Relaxed structures from a DFT study of atomic Al adsorbed on Cu(111)

They can include metastable forms and reference structures, such as a clean host or a free molecule. Learned potentials proposed many of the starting structures, and made any amorphous part.

A slab (AlCu64), relaxed in rev-vdW-DF2 with the first 32 atoms held:
65
Lattice="10.2041 0 0 -5.102 8.837 0 0 0 22.5" pbc="T T F"
Cu 1.276 0.736 6
Cu 3.826 0.736 6
Cu 6.378 0.736 6
Cu 8.929 0.736 6
Cu 0 2.946 6
Cu 2.551 2.946 6
Cu 5.102 2.946 6
Cu 7.653 2.946 6
Cu -1.276 5.155 6
Cu 1.275 5.155 6
Cu 3.826 5.155 6
Cu 6.378 5.155 6
Cu -2.551 7.364 6
Cu 0 7.364 6
Cu 2.551 7.364 6
Cu 5.102 7.364 6
Cu 0 0 8.083
Cu 2.551 0 8.083
Cu 5.102 0 8.083
Cu 7.653 0 8.083
Cu -1.276 2.209 8.083
Cu 1.275 2.209 8.083
Cu 3.826 2.209 8.083
Cu 6.378 2.209 8.083
Cu -2.551 4.418 8.083
Cu 0 4.418 8.083
Cu 2.551 4.418 8.083
Cu 5.102 4.418 8.083
Cu -3.827 6.628 8.083
Cu -1.276 6.628 8.083
Cu 1.276 6.628 8.083
Cu 3.826 6.628 8.083
Cu 1.239 3.696 10.147
Cu 3.788 3.698 10.144
Cu -0.04 5.916 10.143
Cu 2.515 5.912 10.133
Cu 5.07 5.917 10.144
Cu 1.234 8.122 10.143
Cu 3.796 8.125 10.147
Cu -0.036 1.494 10.155
Cu 2.513 1.494 10.156
Cu 5.064 1.492 10.153
Cu 7.617 1.493 10.154
Cu -1.311 3.703 10.154
Cu 6.34 3.704 10.151
Cu -2.587 5.915 10.153
Cu -3.864 8.123 10.156
Cu -1.311 8.121 10.155
Cu 1.231 0.762 12.219
Cu 3.778 0.762 12.215
Cu 6.327 0.772 12.216
Cu 8.886 0.773 12.22
Cu -0.053 2.965 12.22
Cu 2.506 2.978 12.234
Cu 5.062 2.964 12.215
Cu 7.606 2.973 12.216
Cu -1.331 5.181 12.216
Cu 1.189 5.159 12.194
Cu 3.822 5.158 12.193
Cu 6.342 5.18 12.216
Cu -2.597 7.393 12.215
Cu -0.041 7.388 12.232
Cu 2.504 7.437 12.194
Cu 5.051 7.387 12.235
Al 2.509 5.916 14.083

A slab (AlCu64), relaxed in rev-vdW-DF2 with the first 32 atoms held:
65
Lattice="10.2041 0 0 -5.102 8.837 0 0 0 22.5" pbc="T T F"
Cu 1.276 0.736 6
Cu 3.826 0.736 6
Cu 6.378 0.736 6
Cu 8.929 0.736 6
Cu 0 2.946 6
Cu 2.551 2.946 6
Cu 5.102 2.946 6
Cu 7.653 2.946 6
Cu -1.276 5.155 6
Cu 1.275 5.155 6
Cu 3.826 5.155 6
Cu 6.378 5.155 6
Cu -2.551 7.364 6
Cu 0 7.364 6
Cu 2.551 7.364 6
Cu 5.102 7.364 6
Cu 0 0 8.083
Cu 2.551 0 8.083
Cu 5.102 0 8.083
Cu 7.653 0 8.083
Cu -1.276 2.209 8.083
Cu 1.275 2.209 8.083
Cu 3.826 2.209 8.083
Cu 6.378 2.209 8.083
Cu -2.551 4.418 8.083
Cu 0 4.418 8.083
Cu 2.551 4.418 8.083
Cu 5.102 4.418 8.083
Cu -3.827 6.628 8.083
Cu -1.276 6.628 8.083
Cu 1.276 6.628 8.083
Cu 3.826 6.628 8.083
Cu -0.036 1.493 10.144
Cu 2.524 1.501 10.137
Cu 5.065 1.494 10.15
Cu 7.61 1.498 10.135
Cu 3.789 3.704 10.148
Cu 6.341 3.703 10.15
Cu 5.064 5.901 10.137
Cu -3.864 8.122 10.142
Cu 3.791 8.121 10.144
Cu -1.309 3.701 10.157
Cu 1.238 3.703 10.159
Cu -2.588 5.915 10.157
Cu -0.036 5.912 10.153
Cu 2.514 5.914 10.159
Cu -1.314 8.12 10.157
Cu 1.242 8.12 10.157
Cu 1.269 0.783 12.192
Cu 3.791 0.765 12.214
Cu 6.324 0.766 12.214
Cu 8.845 0.785 12.194
Cu -0.046 2.967 12.241
Cu 2.513 2.978 12.218
Cu 5.057 2.972 12.214
Cu 7.6 2.978 12.214
Cu -1.319 5.182 12.216
Cu 1.228 5.183 12.219
Cu 3.779 5.171 12.218
Cu 6.335 5.172 12.214
Cu 5.058 7.347 12.192
Cu -2.6 7.393 12.24
Cu -0.045 7.388 12.216
Cu 2.51 7.393 12.241
Al 10.156 0.027 14.085

A slab (AlCu64), relaxed in rev-vdW-DF2 with the first 32 atoms held:
65
Lattice="10.2041 0 0 -5.102 8.837 0 0 0 22.5" pbc="T T F"
Cu 1.276 0.736 6
Cu 3.826 0.736 6
Cu 6.378 0.736 6
Cu 8.929 0.736 6
Cu 0 2.946 6
Cu 2.551 2.946 6
Cu 5.102 2.946 6
Cu 7.653 2.946 6
Cu -1.276 5.155 6
Cu 1.275 5.155 6
Cu 3.826 5.155 6
Cu 6.378 5.155 6
Cu -2.551 7.364 6
Cu 0 7.364 6
Cu 2.551 7.364 6
Cu 5.102 7.364 6
Cu 0 0 8.083
Cu 2.551 0 8.083
Cu 5.102 0 8.083
Cu 7.653 0 8.083
Cu -1.276 2.209 8.083
Cu 1.275 2.209 8.083
Cu 3.826 2.209 8.083
Cu 6.378 2.209 8.083
Cu -2.551 4.418 8.083
Cu 0 4.418 8.083
Cu 2.551 4.418 8.083
Cu 5.102 4.418 8.083
Cu -3.827 6.628 8.083
Cu -1.276 6.628 8.083
Cu 1.276 6.628 8.083
Cu 3.826 6.628 8.083
Cu -0.038 1.495 10.148
Cu 1.237 3.692 10.137
Cu -0.035 5.912 10.145
Cu 2.514 5.913 10.143
Cu -3.863 8.121 10.15
Cu -1.318 8.125 10.136
Cu 1.24 8.12 10.145
Cu 3.799 8.129 10.137
Cu 2.515 1.494 10.15
Cu 5.068 1.492 10.157
Cu 7.615 1.494 10.159
Cu -1.313 3.704 10.159
Cu 3.79 3.706 10.157
Cu 6.342 3.703 10.154
Cu -2.584 5.911 10.157
Cu 5.063 5.911 10.157
Cu 1.23 0.762 12.214
Cu 3.774 0.768 12.214
Cu 6.332 0.757 12.241
Cu 8.891 0.769 12.219
Cu -0.047 2.962 12.219
Cu 2.508 2.962 12.215
Cu 5.059 2.972 12.216
Cu 7.605 2.973 12.219
Cu 1.232 5.137 12.192
Cu -1.317 5.184 12.241
Cu 3.777 5.183 12.24
Cu 6.333 5.179 12.216
Cu -2.605 7.394 12.214
Cu -0.084 7.413 12.194
Cu 2.544 7.411 12.192
Cu 5.066 7.393 12.214
Al 1.227 6.656 14.085
